Relaxed structures from a DFT study of Sn on W's site at the 1/2⟨111⟩ screw dislocation in W (Im-3m)

They can include metastable forms and reference structures, such as a clean host or a free molecule. Learned potentials proposed many of the starting structures, and made any amorphous part.

The defect in the dipole's cell (SnW692), relaxed in PBEsol with the first 510 atoms held:
693
Lattice="27.0911 -24.573 1.3645 27.0911 24.573 -1.3645 0 0 8.1959" pbc="T T T"
W 27.739 21.22 -1.048
W 14.846 12.286 -0.56
W 38.057 12.286 -0.622
W 18.725 10.058 -0.394
W 34.188 10.056 -0.444
W 18.725 14.513 -0.394
W 34.188 14.516 -0.444
W 18.73 5.598 -0.292
W 22.596 7.825 -0.271
W 30.321 7.82 -0.297
W 26.46 10.053 -0.285
W 22.595 12.285 -0.315
W 30.324 12.285 -0.341
W 26.46 14.517 -0.285
W 22.596 16.746 -0.27
W 30.321 16.75 -0.297
W 30.312 3.35 -0.165
W 26.457 5.587 -0.202
W 26.457 18.983 -0.201
W 30.312 21.222 -0.164
W 18.73 1.13 -0.056
W 9.648 3.382 -0.082
W 22.593 3.359 -0.137
W 44.512 5.593 -0.102
W 26.447 1.117 -0.048
W 26.448 23.455 -0.047
W 40.648 3.377 0.072
W 9.663 7.834 0.073
W 34.16 -3.37 0.227
W 14.889 -1.138 0.218
W 38.027 -1.144 0.23
W 40.638 7.83 0.151
W 47.11 -3.366 0.29
W 13.558 5.616 0.33
W 13.552 10.061 0.293
W 4.501 -1.111 0.377
W 43.255 -1.134 0.372
W 50.966 -1.122 0.412
W 36.764 5.599 0.416
W 36.767 10.057 0.356
W 36.767 14.515 0.355
W 14.84 -5.6 0.491
W 8.349 1.134 0.536
W 47.103 1.11 0.531
W 17.436 7.83 0.506
W 32.897 7.823 0.546
W 17.432 12.285 0.46
W 32.9 12.285 0.502
W 32.897 16.749 0.546
W 38.052 -10.062 0.614
W 38.046 -5.617 0.577
W 4.494 3.365 0.618
W 21.306 10.056 0.584
W 29.036 10.053 0.603
W 25.172 12.285 0.616
W 21.306 14.514 0.584
W 29.035 14.518 0.603
W 13.577 1.143 0.677
W 36.715 1.137 0.689
W 17.444 3.369 0.681
W 32.885 3.353 0.693
W 21.307 5.595 0.679
W 29.031 5.586 0.688
W 25.172 7.822 0.658
W 25.172 16.748 0.659
W 21.307 18.976 0.68
W 29.031 18.985 0.689
W 10.966 -7.831 0.756
W 41.941 -7.835 0.835
W 10.956 -3.378 0.835
W 25.167 3.355 0.781
W 43.236 3.365 0.773
W 25.166 21.217 0.783
W 21.302 1.125 0.865
W 29.02 1.113 0.852
W 8.365 5.604 0.854
W 43.219 7.826 0.924
W 7.092 -5.594 1.009
W 41.956 -3.383 0.989
W 17.446 -1.116 1.026
W 32.874 -1.131 0.963
W 45.821 -5.601 1.074
W 39.346 1.143 1.141
W 12.257 3.415 1.137
W 39.347 5.603 1.138
W 12.257 7.837 1.137
W 39.348 10.059 1.138
W 32.874 -18.973 1.198
W 49.684 -3.36 1.23
W 7.067 -1.116 1.246
W 36.739 -3.383 1.285
W 45.821 -1.131 1.311
W 16.141 10.059 1.327
W 35.477 12.286 1.317
W 16.141 14.512 1.328
W 36.754 -7.834 1.438
W 13.556 -3.378 1.437
W 3.211 1.126 1.408
W 49.675 1.114 1.422
W 16.149 5.603 1.419
W 35.477 7.826 1.351
W 35.476 16.746 1.351
W 13.547 -12.287 1.528
W 36.758 -12.287 1.467
W 13.547 -7.831 1.515
W 35.459 3.365 1.501
W 20.017 7.828 1.501
W 23.884 10.054 1.53
W 31.611 10.053 1.461
W 20.015 12.285 1.454
W 27.748 12.285 1.518
W 23.884 14.516 1.531
W 31.611 14.518 1.461
W 20.017 16.743 1.502
W 10.935 1.141 1.594
W 41.98 1.137 1.584
W 7.069 3.37 1.591
W 45.81 3.354 1.582
W 23.882 5.591 1.617
W 31.605 5.588 1.551
W 27.747 7.82 1.56
W 27.747 16.75 1.561
W 23.882 18.98 1.618
W 31.605 18.983 1.552
W 40.643 -10.062 1.658
W 40.648 -5.617 1.696
W 16.163 1.133 1.737
W 31.592 1.111 1.744
W 20.019 3.365 1.655
W 27.739 3.351 1.683
W 27.739 21.22 1.684
W 9.673 -5.6 1.781
W 23.876 1.121 1.778
W 27.728 -23.452 1.859
W 44.527 -7.831 1.871
W 35.441 -1.134 1.903
W 10.956 5.617 1.943
W 41.931 5.599 1.859
W 41.928 10.058 1.919
W 23.865 -21.221 1.955
W 44.535 -3.37 2.048
W 40.669 -1.142 2.046
W 5.793 -3.355 2.058
W 16.145 -3.365 2.138
W 9.624 -1.138 2.056
W 38.057 7.83 2.124
W 38.057 12.286 2.11
W 35.455 -5.603 2.22
W 1.929 -1.114 2.218
W 48.393 -1.127 2.232
W 38.048 3.378 2.202
W 14.85 7.834 2.201
W 14.846 12.286 2.172
W 35.463 -14.513 2.311
W 5.783 1.13 2.329
W 52.247 1.117 2.321
W 18.725 10.058 2.338
W 34.188 10.056 2.288
W 18.725 14.513 2.338
W 34.188 14.516 2.288
W 44.537 1.116 2.394
W 14.865 3.382 2.354
W 48.383 3.351 2.439
W 18.73 5.598 2.44
W 34.182 5.592 2.377
W 30.321 7.82 2.435
W 26.46 10.053 2.447
W 22.595 12.285 2.417
W 30.324 12.285 2.391
W 26.46 14.517 2.447
W 30.321 16.75 2.435
W 39.348 -12.287 2.501
W 12.256 -10.059 2.502
W 39.347 -7.838 2.502
W 12.257 -5.603 2.502
W 39.347 -3.416 2.502
W 12.258 -1.144 2.499
W 26.457 5.587 2.53
W 22.596 7.825 2.461
W 22.596 16.746 2.462
W 26.457 18.983 2.531
W 34.158 1.115 2.613
W 9.648 3.382 2.65
W 22.593 3.359 2.595
W 30.312 3.35 2.567
W 44.512 5.593 2.63
W 30.312 21.222 2.568
W 18.73 1.13 2.676
W 26.447 1.117 2.684
W 26.448 23.455 2.685
W 43.239 -5.604 2.786
W 40.648 3.377 2.804
W 9.663 7.834 2.805
W 26.437 -21.217 2.856
W 8.368 -3.366 2.867
W 40.638 7.83 2.883
W 34.16 -3.37 2.959
W 47.11 -3.366 3.022
W 14.889 -1.138 2.95
W 38.027 -1.144 2.962
W 13.552 10.061 3.025
W 34.168 -16.743 3.132
W 4.501 -1.111 3.109
W 43.255 -1.134 3.104
W 50.966 -1.122 3.144
W 13.558 5.616 3.062
W 36.764 5.599 3.148
W 36.767 10.057 3.088
W 36.767 14.515 3.087
W 14.84 -5.6 3.223
W 17.436 7.83 3.238
W 17.432 12.285 3.192
W 32.9 12.285 3.234
W 38.052 -14.512 3.345
W 38.052 -10.062 3.346
W 38.046 -5.617 3.309
W 8.349 1.134 3.268
W 47.103 1.11 3.263
W 32.897 7.823 3.278
W 21.306 10.056 3.316
W 29.036 10.053 3.335
W 25.172 12.285 3.348
W 21.306 14.514 3.316
W 29.035 14.518 3.335
W 32.897 16.749 3.278
W 13.577 1.143 3.409
W 36.715 1.138 3.421
W 4.494 3.365 3.35
W 17.444 3.369 3.413
W 32.885 3.353 3.425
W 21.307 5.595 3.411
W 29.031 5.586 3.42
W 25.172 7.822 3.39
W 25.172 16.748 3.391
W 21.307 18.976 3.412
W 29.031 18.985 3.421
W 10.966 -7.831 3.488
W 25.167 3.355 3.513
W 43.236 3.365 3.505
W 25.166 21.217 3.515
W 41.941 -7.835 3.567
W 10.956 -3.378 3.567
W 21.302 1.125 3.597
W 29.02 1.113 3.584
W 8.365 5.604 3.586
W 7.092 -5.594 3.741
W 41.956 -3.383 3.721
W 32.874 -1.131 3.695
W 43.219 7.826 3.656
W 29.011 -21.213 3.774
W 45.821 -5.601 3.806
W 17.446 -1.116 3.758
W 32.874 -18.973 3.93
W 39.346 1.143 3.873
W 12.257 3.415 3.869
W 39.347 5.603 3.87
W 12.257 7.837 3.869
W 39.348 10.059 3.87
W 36.739 -3.383 4.017
W 49.684 -3.36 3.962
W 7.067 -1.116 3.978
W 45.821 -1.131 4.042
W 35.477 12.286 4.049
W 3.211 1.126 4.14
W 35.477 7.826 4.083
W 16.141 10.059 4.059
W 16.141 14.512 4.06
W 35.476 16.746 4.083
W 36.758 -12.287 4.199
W 13.547 -7.831 4.247
W 36.754 -7.834 4.17
W 13.556 -3.378 4.169
W 49.675 1.114 4.154
W 35.459 3.365 4.233
W 16.149 5.603 4.151
W 20.017 7.828 4.233
W 31.611 10.053 4.193
W 20.015 12.285 4.186
W 31.611 14.518 4.193
W 20.017 16.743 4.234
W 13.547 -12.287 4.26
W 10.935 1.141 4.326
W 41.98 1.137 4.316
W 7.069 3.37 4.323
W 45.811 3.354 4.314
W 23.882 5.591 4.349
W 31.605 5.588 4.283
W 27.747 7.82 4.292
W 23.884 10.054 4.262
W 27.748 12.285 4.25
W 23.884 14.516 4.263
W 27.747 16.75 4.293
W 31.605 18.983 4.283
W 40.643 -10.062 4.39
W 40.648 -5.617 4.428
W 20.019 3.365 4.387
W 27.739 3.351 4.415
W 23.882 18.98 4.35
W 27.739 21.22 4.416
W 9.673 -5.6 4.513
W 16.163 1.133 4.469
W 23.876 1.121 4.51
W 31.592 1.111 4.475
W 27.728 -23.452 4.591
W 44.527 -7.831 4.603
W 35.441 -1.134 4.635
W 41.931 5.599 4.591
W 23.865 -21.221 4.687
W 10.956 5.617 4.675
W 41.928 10.058 4.651
W 5.793 -3.355 4.79
W 44.535 -3.37 4.78
W 9.624 -1.138 4.788
W 40.669 -1.142 4.778
W 38.057 12.286 4.842
W 16.145 -3.365 4.87
W 38.048 3.378 4.934
W 14.85 7.834 4.933
W 38.057 7.83 4.856
W 14.846 12.286 4.904
W 35.463 -14.513 5.043
W 35.455 -5.603 4.952
W 1.929 -1.114 4.95
W 48.393 -1.127 4.964
W 34.188 10.056 5.02
W 34.188 14.516 5.02
W 5.783 1.13 5.061
W 44.537 1.116 5.126
W 52.247 1.117 5.053
W 14.865 3.382 5.086
W 34.182 5.592 5.109
W 18.725 10.058 5.07
W 22.595 12.285 5.149
W 30.324 12.285 5.123
W 18.725 14.513 5.07
W 39.348 -12.287 5.233
W 12.256 -10.059 5.234
W 39.347 -7.838 5.234
W 12.257 -5.603 5.234
W 39.347 -3.416 5.234
W 12.258 -1.144 5.231
W 48.383 3.351 5.171
W 18.73 5.598 5.172
W 22.596 7.825 5.193
W 30.321 7.82 5.167
W 26.46 10.053 5.179
W 26.46 14.517 5.179
W 22.596 16.746 5.194
W 30.321 16.75 5.167
W 34.158 1.115 5.345
W 22.593 3.359 5.327
W 30.312 3.35 5.299
W 26.457 5.587 5.262
W 26.457 18.983 5.263
W 30.312 21.222 5.3
W 18.73 1.13 5.408
W 26.447 1.117 5.416
W 9.648 3.382 5.382
W 44.512 5.593 5.362
W 26.448 23.455 5.417
W 43.239 -5.604 5.518
W 40.648 3.377 5.536
W 9.663 7.834 5.537
W 26.437 -21.217 5.588
W 8.368 -3.366 5.599
W 40.638 7.83 5.615
W 34.16 -3.37 5.691
W 14.889 -1.138 5.682
W 38.027 -1.144 5.694
W 47.11 -3.366 5.754
W 4.501 -1.111 5.841
W 43.255 -1.134 5.836
W 13.558 5.616 5.794
W 13.552 10.061 5.757
W 36.767 10.057 5.819
W 36.767 14.515 5.819
W 34.168 -16.743 5.864
W 50.966 -1.122 5.876
W 36.764 5.599 5.88
W 17.432 12.285 5.924
W 14.84 -5.6 5.955
W 38.046 -5.617 6.041
W 8.349 1.134 6
W 47.103 1.11 5.995
W 17.436 7.83 5.97
W 32.897 7.823 6.01
W 21.306 10.056 6.048
W 32.9 12.285 5.966
W 21.306 14.514 6.048
W 32.897 16.749 6.01
W 38.052 -14.512 6.077
W 38.052 -10.062 6.078
W 13.577 1.143 6.141
W 4.494 3.365 6.082
W 17.444 3.369 6.145
W 21.307 5.595 6.143
W 25.172 7.822 6.122
W 29.036 10.053 6.067
W 25.172 12.285 6.08
W 29.035 14.518 6.067
W 25.172 16.748 6.123
W 21.307 18.976 6.144
W 10.966 -7.831 6.22
W 36.715 1.138 6.153
W 25.167 3.355 6.245
W 32.885 3.353 6.157
W 43.236 3.365 6.237
W 29.031 5.586 6.152
W 29.031 18.985 6.153
W 25.166 21.217 6.247
W 41.941 -7.835 6.299
W 10.956 -3.378 6.299
W 21.302 1.125 6.329
W 29.02 1.113 6.316
W 8.365 5.604 6.318
W 32.874 -1.131 6.427
W 43.219 7.826 6.388
W 29.011 -21.213 6.506
W 7.092 -5.594 6.473
W 45.821 -5.601 6.538
W 41.956 -3.383 6.453
W 17.446 -1.116 6.49
W 39.346 1.143 6.604
W 12.257 3.415 6.601
W 39.347 5.603 6.602
W 12.257 7.837 6.601
W 39.348 10.059 6.602
W 32.874 -18.973 6.662
W 36.739 -3.383 6.749
W 49.684 -3.36 6.693
W 7.067 -1.116 6.71
W 45.821 -1.131 6.774
W 35.477 7.826 6.815
W 16.141 10.059 6.791
W 35.477 12.286 6.781
W 16.141 14.512 6.792
W 35.476 16.746 6.815
W 36.758 -12.287 6.931
W 36.754 -7.834 6.902
W 13.556 -3.378 6.901
W 3.211 1.126 6.872
W 49.675 1.114 6.886
W 16.149 5.603 6.883
W 31.611 10.053 6.925
W 20.015 12.285 6.918
W 31.611 14.518 6.926
W 13.547 -12.287 6.992
W 13.547 -7.831 6.979
W 41.98 1.137 7.048
W 35.459 3.365 6.965
W 45.81 3.354 7.046
W 31.605 5.588 7.015
W 20.017 7.828 6.965
W 27.747 7.82 7.024
W 23.884 10.054 6.994
W 27.748 12.285 6.982
W 23.884 14.516 6.995
W 20.017 16.743 6.966
W 27.747 16.75 7.025
W 31.605 18.983 7.016
W 40.643 -10.062 7.122
W 10.935 1.141 7.058
W 7.069 3.37 7.055
W 20.019 3.365 7.119
W 27.739 3.351 7.147
W 23.882 5.591 7.081
W 23.882 18.98 7.082
W 9.673 -5.6 7.245
W 40.648 -5.617 7.16
W 16.163 1.133 7.201
W 23.876 1.121 7.242
W 31.592 1.111 7.208
W 27.728 -23.452 7.323
W 44.527 -7.831 7.335
W 41.931 5.599 7.323
W 23.865 -21.221 7.419
W 35.441 -1.134 7.367
W 10.956 5.617 7.407
W 41.928 10.058 7.383
W 5.793 -3.355 7.522
W 44.535 -3.37 7.512
W 9.624 -1.138 7.52
W 40.669 -1.142 7.51
W 16.145 -3.365 7.602
W 38.057 7.83 7.588
W 35.455 -5.603 7.684
W 1.929 -1.114 7.682
W 48.393 -1.127 7.696
W 38.048 3.378 7.666
W 14.85 7.834 7.665
W 35.463 -14.513 7.775
W 5.783 1.13 7.793
W 52.247 1.117 7.785
W 14.865 3.382 7.819
W 34.182 5.592 7.841
W 44.537 1.116 7.858
W 48.383 3.351 7.903
W 39.348 -12.287 7.966
W 12.256 -10.059 7.966
W 39.347 -7.838 7.966
W 12.257 -5.603 7.966
W 39.347 -3.416 7.966
W 12.258 -1.144 7.963
W 34.158 1.115 8.077
W 43.239 -5.604 8.25
W 26.437 -21.217 8.32
W 8.368 -3.366 8.331
W 34.168 -16.743 8.596
W 38.052 -14.512 8.809
W 29.011 -21.213 9.238
W 18.718 -3.353 0.215
W 47.089 5.587 0.723
W 29.011 -3.359 1.042
W 25.157 -1.116 0.955
W 25.147 -18.986 1.108
W 25.147 -5.576 1.105
W 21.291 -3.35 1.074
W 21.282 -16.752 1.207
W 29.009 -16.748 1.176
W 25.144 -14.53 1.192
W 21.27 -12.292 1.25
W 29.022 -12.293 1.223
Sn 25.151 -10.054 1.192
W 21.271 -7.814 1.204
W 29.019 -7.82 1.177
W 32.875 -5.598 1.199
W 32.88 -14.515 1.301
W 17.415 -10.056 1.348
W 32.881 -10.059 1.303
W 17.42 -5.592 1.263
W 17.414 -14.517 1.351
W 20.011 -1.109 1.895
W 27.729 -1.12 1.86
W 27.722 -18.982 2.021
W 27.727 -5.584 2.023
W 31.586 -3.364 1.983
W 23.864 -3.349 1.955
W 23.856 -16.754 2.079
W 31.588 -16.745 2.137
W 27.726 -14.526 2.112
W 23.827 -12.337 2.145
W 27.782 -10.058 2.132
W 23.826 -7.769 2.096
W 31.59 -7.828 2.138
W 19.997 -5.586 2.087
W 19.991 -14.52 2.178
W 31.593 -12.287 2.186
W 19.984 -10.054 2.182
W 16.126 -12.287 2.321
W 35.467 -10.06 2.312
W 16.126 -7.827 2.288
W 22.583 -1.111 2.787
W 30.303 -1.126 2.773
W 18.717 -3.352 2.947
W 26.439 -3.353 2.857
W 22.572 -18.988 2.951
W 30.297 -18.977 2.959
W 26.434 -16.752 2.981
W 22.564 -14.526 3.039
W 26.43 -12.283 3.02
W 22.573 -10.054 3.033
W 26.427 -7.832 2.971
W 22.568 -5.578 2.952
W 30.299 -5.594 2.96
W 18.705 -16.751 3.094
W 30.3 -14.518 3.056
W 18.701 -12.287 3.138
W 30.308 -10.057 3.058
W 18.703 -7.823 3.093
W 34.171 -7.83 3.134
W 34.175 -12.287 3.179
W 14.837 -10.058 3.284
W 47.09 5.588 3.455
W 25.157 -1.117 3.687
W 25.147 -18.985 3.841
W 25.149 -5.579 3.842
W 29.012 -3.357 3.775
W 21.289 -3.345 3.806
W 21.28 -16.757 3.939
W 29.01 -16.75 3.909
W 25.146 -14.528 3.928
W 21.273 -7.818 3.94
W 29.016 -7.819 3.913
W 32.874 -5.599 3.931
W 32.88 -14.514 4.034
W 21.271 -12.29 3.986
W 29.018 -12.294 3.96
W 25.143 -10.057 3.98
W 32.885 -10.058 4.036
W 17.421 -5.592 3.995
W 17.416 -14.517 4.083
W 17.413 -10.056 4.082
W 20.012 -1.11 4.627
W 27.729 -1.119 4.591
W 27.72 -5.595 4.748
W 31.587 -3.364 4.714
W 23.863 -3.35 4.685
W 27.722 -18.984 4.752
W 23.855 -16.753 4.81
W 27.719 -14.515 4.837
W 27.734 -10.056 4.844
W 23.85 -7.81 4.811
W 19.998 -5.585 4.818
W 31.59 -16.746 4.868
W 19.993 -14.521 4.909
W 23.849 -12.298 4.858
W 31.593 -12.285 4.916
W 19.996 -10.054 4.907
W 31.59 -7.83 4.868
W 35.465 -10.06 5.044
W 16.125 -7.825 5.019
W 16.124 -12.288 5.053
W 22.584 -1.111 5.519
W 30.303 -1.125 5.506
W 26.44 -3.354 5.59
W 22.573 -18.989 5.684
W 30.297 -18.977 5.691
W 26.435 -16.751 5.714
W 26.439 -7.81 5.705
W 22.575 -5.589 5.685
W 30.297 -5.593 5.692
W 18.717 -3.352 5.68
W 18.705 -16.751 5.827
W 22.57 -14.516 5.773
W 30.299 -14.519 5.788
W 26.439 -12.298 5.753
W 22.555 -10.053 5.767
W 30.296 -10.057 5.791
W 18.704 -7.824 5.826
W 18.702 -12.285 5.871
W 34.175 -12.287 5.912
W 34.171 -7.829 5.867
W 14.836 -10.058 6.016
W 47.09 5.589 6.188
W 25.157 -1.117 6.418
W 29.014 -3.355 6.504
W 21.291 -3.348 6.536
W 25.147 -18.984 6.572
W 29.012 -16.753 6.639
W 25.145 -10.052 6.6
W 29.018 -7.823 6.637
W 25.145 -5.577 6.565
W 21.282 -16.754 6.669
W 25.142 -14.527 6.652
W 21.273 -12.292 6.71
W 29.02 -12.289 6.683
W 21.275 -7.814 6.664
W 17.421 -5.593 6.726
W 32.874 -5.599 6.662
W 17.416 -14.517 6.815
W 32.879 -14.515 6.765
W 17.409 -10.056 6.812
W 32.883 -10.059 6.765
W 27.73 -1.119 7.324
W 31.587 -3.363 7.447
W 23.864 -3.349 7.418
W 20.012 -1.111 7.36
W 27.722 -18.983 7.485
W 23.856 -16.754 7.543
W 23.859 -7.824 7.544
W 27.726 -5.584 7.482
W 31.589 -16.746 7.601
W 19.991 -14.521 7.642
W 27.725 -14.526 7.57
W 23.86 -12.278 7.593
W 31.593 -12.287 7.649
W 19.983 -10.054 7.64
W 27.714 -10.055 7.577
W 31.59 -7.828 7.601
W 19.997 -5.586 7.551
W 16.124 -12.287 7.786
W 35.465 -10.06 7.776
W 16.125 -7.826 7.752
W 30.304 -1.124 8.238
W 26.438 -3.353 8.32
W 22.584 -1.113 8.251
W 22.573 -18.987 8.415
W 30.298 -18.979 8.424
W 26.434 -16.752 8.444
W 26.461 -7.771 8.417
W 22.569 -5.578 8.409
W 30.298 -5.594 8.423
W 22.565 -14.526 8.497
W 30.3 -14.518 8.519
W 26.464 -12.339 8.466
W 22.509 -10.052 8.482
W 30.309 -10.057 8.516
W 18.706 -16.751 8.558
W 18.702 -12.286 8.601
W 34.174 -12.287 8.644
W 18.704 -7.823 8.557
W 34.17 -7.83 8.598
W 14.834 -10.058 8.748
